Relaxed point defects in Zr12Co15Al32 (P4/mmm)

Each is one defect in a periodic cell, named by the atoms that it adds and removes. Nearby atoms may have rearranged, and its site needn't be the most stable one. Unless it was free, the lattice is the bulk crystal's, which may come from another functional.

One Co vacancy (Al32Co14Zr12, net moment 14.1 μB), relaxed in r2SCAN:
58
Lattice="8.5066 0 0 0 8.5066 0 0 0 12.0337" pbc="T T T"
Co 4.253 0 0
Zr 1.693 1.693 0
Zr 6.813 1.693 0
Co 0 4.253 0
Co 4.253 4.253 0
Zr 1.693 6.813 0
Zr 6.813 6.813 0
Al 4.253 2.237 1.426
Al 2.237 4.253 1.426
Al 6.27 4.253 1.426
Al 4.253 6.27 1.426
Al 2.835 0 2.006
Al 5.671 0 2.006
Al 0 2.835 2.006
Al 0 5.671 2.006
Zr 0 0 2.396
Co 2.127 2.127 3.008
Co 6.38 2.127 3.008
Co 2.127 6.38 3.008
Co 6.38 6.38 3.008
Zr 4.253 4.253 3.621
Al 4.253 1.418 4.011
Al 1.418 4.253 4.011
Al 7.089 4.253 4.011
Al 4.253 7.089 4.011
Al 2.016 0 4.591
Al 6.49 0 4.591
Al 0 2.016 4.591
Al 0 6.49 4.591
Co 0 0 6.017
Co 4.253 0 6.017
Zr 2.559 2.559 6.017
Zr 5.947 2.559 6.017
Co 0 4.253 6.017
Zr 2.559 5.947 6.017
Zr 5.947 5.947 6.017
Al 2.016 0 7.443
Al 6.49 0 7.443
Al 0 2.016 7.443
Al 0 6.49 7.443
Al 4.253 1.418 8.022
Al 1.418 4.253 8.022
Al 7.089 4.253 8.022
Al 4.253 7.089 8.022
Zr 4.253 4.253 8.413
Co 2.127 2.127 9.025
Co 6.38 2.127 9.025
Co 2.127 6.38 9.025
Co 6.38 6.38 9.025
Zr 0 0 9.638
Al 2.835 0 10.028
Al 5.671 0 10.028
Al 0 2.835 10.028
Al 0 5.671 10.028
Al 4.253 2.237 10.608
Al 2.237 4.253 10.608
Al 6.27 4.253 10.608
Al 4.253 6.27 10.608
